Relaxed structures from a DFT study of SiH2SiH2 adsorbed on Mo/Si-terminated tetragonal MoSi2(110)

They can include metastable forms and reference structures, such as a clean host or a free molecule. Learned potentials proposed many of the starting structures, and made any amorphous part.

A slab (H4Mo28Si58), relaxed in rev-vdW-DF2 with the first 42 atoms held:
90
Lattice="12.0174 0 0 -6.0044 10.4182 0 0 0 22.5" pbc="T T F"
Si 10.746 0.245 6
Mo 8.155 0.744 6
Si 5.564 1.243 6
Si 3.021 1.733 6
Mo 0.43 2.232 6
Si 9.857 2.732 6
Si 7.314 3.222 6
Mo 4.723 3.721 6
Si 2.132 4.22 6
Si -0.411 4.71 6
Mo -3.002 5.209 6
Si 6.424 5.708 6
Si 3.881 6.198 6
Mo 1.29 6.697 6
Si -1.301 7.197 6
Si -3.844 7.686 6
Mo 5.583 8.186 6
Si 2.992 8.685 6
Si 0.449 9.175 6
Mo -2.142 9.674 6
Si -4.733 10.173 6
Mo 0 0 8.274
Si 9.426 0.499 8.274
Si 6.884 0.989 8.274
Mo 4.293 1.488 8.274
Si 1.702 1.988 8.274
Si -0.841 2.477 8.274
Mo 8.585 2.977 8.274
Si 5.994 3.476 8.274
Si 3.451 3.966 8.274
Mo 0.86 4.465 8.274
Si -1.731 4.964 8.274
Si 7.744 5.454 8.274
Mo 5.153 5.953 8.274
Si 2.562 6.452 8.274
Si 0.019 6.942 8.274
Mo -2.572 7.441 8.274
Si 6.854 7.941 8.274
Si 4.312 8.431 8.274
Mo 1.721 8.93 8.274
Si -0.871 9.429 8.274
Si -3.413 9.919 8.274
Mo 0.429 2.23 10.521
Mo 4.723 3.715 10.499
Mo -3.002 5.215 10.498
Mo 1.292 6.7 10.521
Mo -2.142 9.674 10.506
Si 10.741 0.24 10.57
Mo 8.149 0.734 10.562
Si 5.564 1.242 10.575
Si 3.017 1.736 10.566
Si 9.859 2.74 10.574
Si 7.309 3.227 10.563
Si 2.134 4.216 10.556
Si -0.413 4.714 10.556
Si 6.428 5.703 10.563
Si 3.879 6.189 10.575
Si -1.297 7.194 10.566
Si -3.844 7.688 10.575
Mo 5.588 8.196 10.563
Si 2.997 8.69 10.57
Si 0.426 9.172 10.559
Si -4.711 10.176 10.559
Mo 4.283 1.5 12.715
Mo 8.572 3.013 12.719
Mo 0.86 4.465 12.704
Mo 5.166 5.917 12.719
Mo -2.563 7.43 12.715
Mo 0.021 0.036 12.754
Si 9.483 0.649 12.849
Si 1.685 1.997 12.82
Si -0.799 2.528 12.845
Si 5.966 3.463 12.805
Si 3.48 3.961 12.794
Si -1.76 4.968 12.793
Si 7.772 5.466 12.804
Si 2.519 6.402 12.846
Si 0.036 6.933 12.82
Mo 1.699 8.895 12.754
Si -0.917 9.433 12.84
Si -3.368 9.915 12.84
Si 6.865 0.999 12.85
Si 6.873 7.931 12.852
Si 4.255 8.278 12.854
H 0.085 0.213 14.597
H 1.628 8.72 14.596
Si 5 9.347 14.822
Si 2.729 10.005 14.818
H 8.024 0.223 15.978
H 5.712 8.709 15.98

A slab (H4Mo28Si58), relaxed in rev-vdW-DF2 with the first 42 atoms held:
90
Lattice="12.0174 0 0 -6.0044 10.4182 0 0 0 22.5" pbc="T T F"
Si 10.746 0.245 6
Mo 8.155 0.744 6
Si 5.564 1.243 6
Si 3.021 1.733 6
Mo 0.43 2.232 6
Si 9.857 2.732 6
Si 7.314 3.222 6
Mo 4.723 3.721 6
Si 2.132 4.22 6
Si -0.411 4.71 6
Mo -3.002 5.209 6
Si 6.424 5.708 6
Si 3.881 6.198 6
Mo 1.29 6.697 6
Si -1.301 7.197 6
Si -3.844 7.686 6
Mo 5.583 8.186 6
Si 2.992 8.685 6
Si 0.449 9.175 6
Mo -2.142 9.674 6
Si -4.733 10.173 6
Mo 0 0 8.274
Si 9.426 0.499 8.274
Si 6.884 0.989 8.274
Mo 4.293 1.488 8.274
Si 1.702 1.988 8.274
Si -0.841 2.477 8.274
Mo 8.585 2.977 8.274
Si 5.994 3.476 8.274
Si 3.451 3.966 8.274
Mo 0.86 4.465 8.274
Si -1.731 4.964 8.274
Si 7.744 5.454 8.274
Mo 5.153 5.953 8.274
Si 2.562 6.452 8.274
Si 0.019 6.942 8.274
Mo -2.572 7.441 8.274
Si 6.854 7.941 8.274
Si 4.312 8.431 8.274
Mo 1.721 8.93 8.274
Si -0.871 9.429 8.274
Si -3.413 9.919 8.274
Mo 8.149 0.74 10.525
Mo 0.425 2.228 10.503
Mo 4.725 3.726 10.525
Mo -2.996 5.205 10.507
Si 6.453 5.7 10.543
Si 3.899 6.201 10.54
Mo 5.588 8.182 10.522
Mo -2.149 9.675 10.513
Si 10.741 0.251 10.57
Si 5.567 1.242 10.578
Si 3.02 1.73 10.558
Si 9.858 2.735 10.563
Si 7.309 3.219 10.576
Si 2.124 4.214 10.574
Si -0.414 4.704 10.584
Mo 1.279 6.714 10.57
Si -1.314 7.202 10.552
Si -3.855 7.689 10.57
Si 3 8.691 10.565
Si 0.431 9.186 10.575
Si -4.735 10.175 10.563
Mo 0.005 0.017 12.717
Mo 4.284 1.484 12.719
Mo 8.584 2.98 12.715
Mo 0.869 4.46 12.743
Mo 5.142 5.954 12.747
Mo -2.598 7.439 12.704
Si 9.394 0.529 12.836
Si 1.683 1.999 12.788
Si -0.814 2.489 12.806
Si 3.477 3.91 12.829
Si -1.784 4.962 12.842
Si 7.753 5.453 12.816
Si 2.68 6.373 12.786
Si -0.085 6.91 12.846
Si 4.357 8.475 12.808
Mo 1.736 8.928 12.773
Si -0.922 9.434 12.835
Si -3.402 9.902 12.818
Si 6.92 0.982 12.857
Si 5.962 3.478 12.857
Si 6.814 7.948 12.869
Si 1.472 7.123 14.621
H 1.798 8.841 14.619
Si 4.018 6.197 14.97
H 4.036 7.458 15.808
H 3.547 5.094 15.883
H 1.011 7.037 16.039

A slab (H4Mo28Si58), relaxed in rev-vdW-DF2 with the first 42 atoms held:
90
Lattice="12.0174 0 0 -6.0044 10.4182 0 0 0 22.5" pbc="T T F"
Si 10.746 0.245 6
Mo 8.155 0.744 6
Si 5.564 1.243 6
Si 3.021 1.733 6
Mo 0.43 2.232 6
Si 9.857 2.732 6
Si 7.314 3.222 6
Mo 4.723 3.721 6
Si 2.132 4.22 6
Si -0.411 4.71 6
Mo -3.002 5.209 6
Si 6.424 5.708 6
Si 3.881 6.198 6
Mo 1.29 6.697 6
Si -1.301 7.197 6
Si -3.844 7.686 6
Mo 5.583 8.186 6
Si 2.992 8.685 6
Si 0.449 9.175 6
Mo -2.142 9.674 6
Si -4.733 10.173 6
Mo 0 0 8.274
Si 9.426 0.499 8.274
Si 6.884 0.989 8.274
Mo 4.293 1.488 8.274
Si 1.702 1.988 8.274
Si -0.841 2.477 8.274
Mo 8.585 2.977 8.274
Si 5.994 3.476 8.274
Si 3.451 3.966 8.274
Mo 0.86 4.465 8.274
Si -1.731 4.964 8.274
Si 7.744 5.454 8.274
Mo 5.153 5.953 8.274
Si 2.562 6.452 8.274
Si 0.019 6.942 8.274
Mo -2.572 7.441 8.274
Si 6.854 7.941 8.274
Si 4.312 8.431 8.274
Mo 1.721 8.93 8.274
Si -0.871 9.429 8.274
Si -3.413 9.919 8.274
Mo 8.151 0.745 10.507
Mo 0.427 2.241 10.504
Mo 4.72 3.728 10.523
Mo -2.993 5.212 10.522
Mo 1.293 6.693 10.513
Si -1.272 7.189 10.543
Si -3.828 7.677 10.541
Mo -2.145 9.667 10.526
Si 10.743 0.253 10.581
Si 5.561 1.242 10.56
Si 3.017 1.738 10.556
Si 9.858 2.728 10.565
Si 7.309 3.219 10.567
Si 2.136 4.22 10.578
Si -0.413 4.707 10.579
Si 6.431 5.7 10.565
Si 3.864 6.195 10.576
Mo 5.566 8.176 10.571
Si 2.977 8.685 10.553
Si 0.438 9.179 10.57
Si -4.739 10.183 10.576
Mo 0.004 0.005 12.74
Mo 4.29 1.497 12.709
Mo 8.581 2.968 12.714
Mo 0.858 4.456 12.726
Mo -2.579 7.439 12.747
Mo 1.695 8.938 12.708
Si 9.378 0.511 12.827
Si 6.889 0.983 12.804
Si 1.674 1.998 12.795
Si -0.819 2.468 12.815
Si 5.962 3.468 12.831
Si 3.496 3.969 12.85
Si 7.774 5.404 12.806
Mo 5.174 5.95 12.773
Si 2.507 6.463 12.847
Si 0.032 6.939 12.828
Si 6.999 7.987 12.795
Si 4.225 8.49 12.847
Si -3.37 9.969 12.834
Si -1.765 4.962 12.859
Si -0.909 9.43 12.861
H 5.275 6.008 14.621
Si 5.594 7.729 14.622
Si -3.695 7.63 14.973
H 7.842 6.456 15.802
H -3.725 8.825 15.891
H 5.196 7.987 16.037

A slab (H4Mo28Si58), relaxed in rev-vdW-DF2 with the first 42 atoms held:
90
Lattice="12.0174 0 0 -6.0044 10.4182 0 0 0 22.5" pbc="T T F"
Si 10.746 0.245 6
Mo 8.155 0.744 6
Si 5.564 1.243 6
Si 3.021 1.733 6
Mo 0.43 2.232 6
Si 9.857 2.732 6
Si 7.314 3.222 6
Mo 4.723 3.721 6
Si 2.132 4.22 6
Si -0.411 4.71 6
Mo -3.002 5.209 6
Si 6.424 5.708 6
Si 3.881 6.198 6
Mo 1.29 6.697 6
Si -1.301 7.197 6
Si -3.844 7.686 6
Mo 5.583 8.186 6
Si 2.992 8.685 6
Si 0.449 9.175 6
Mo -2.142 9.674 6
Si -4.733 10.173 6
Mo 0 0 8.274
Si 9.426 0.499 8.274
Si 6.884 0.989 8.274
Mo 4.293 1.488 8.274
Si 1.702 1.988 8.274
Si -0.841 2.477 8.274
Mo 8.585 2.977 8.274
Si 5.994 3.476 8.274
Si 3.451 3.966 8.274
Mo 0.86 4.465 8.274
Si -1.731 4.964 8.274
Si 7.744 5.454 8.274
Mo 5.153 5.953 8.274
Si 2.562 6.452 8.274
Si 0.019 6.942 8.274
Mo -2.572 7.441 8.274
Si 6.854 7.941 8.274
Si 4.312 8.431 8.274
Mo 1.721 8.93 8.274
Si -0.871 9.429 8.274
Si -3.413 9.919 8.274
Mo 8.153 0.749 10.519
Mo 0.436 2.23 10.505
Mo 4.721 3.721 10.511
Mo 1.291 6.696 10.515
Mo 5.574 8.19 10.505
Mo -2.146 9.684 10.505
Si 10.735 0.249 10.571
Si 5.566 1.242 10.566
Si 3.019 1.734 10.565
Si 9.866 2.727 10.573
Si 7.306 3.221 10.576
Si 2.146 4.217 10.557
Si -0.406 4.701 10.577
Mo -2.996 5.198 10.582
Si 6.418 5.713 10.56
Si 3.875 6.202 10.568
Si -1.296 7.196 10.578
Si -3.852 7.698 10.577
Si 2.989 8.685 10.568
Si 0.442 9.175 10.56
Si -4.734 10.172 10.565
Mo 12.009 0.004 12.714
Mo 4.29 1.482 12.715
Mo 0.887 4.449 12.707
Mo 5.149 5.968 12.716
Mo 1.707 8.929 12.715
Si 9.387 0.482 12.845
Si 6.905 0.983 12.81
Si 1.684 1.976 12.808
Si -0.802 2.471 12.805
Mo 8.554 2.958 12.791
Si 5.945 3.476 12.833
Si 3.489 3.975 12.824
Si 7.694 5.475 12.813
Si 2.533 6.45 12.831
Si 0.05 6.955 12.837
Mo -2.6 7.475 12.755
Si 6.817 7.969 12.821
Si 4.331 8.441 12.815
Si -0.908 9.422 12.802
Si -3.403 9.919 12.819
Si -1.598 5.018 12.954
H 8.267 3.057 14.637
Si 9.381 4.283 14.932
Si -3.117 6.575 15.162
H 7.557 6.886 15.778
H -1.787 3.518 15.912
H -2.089 7.005 16.181
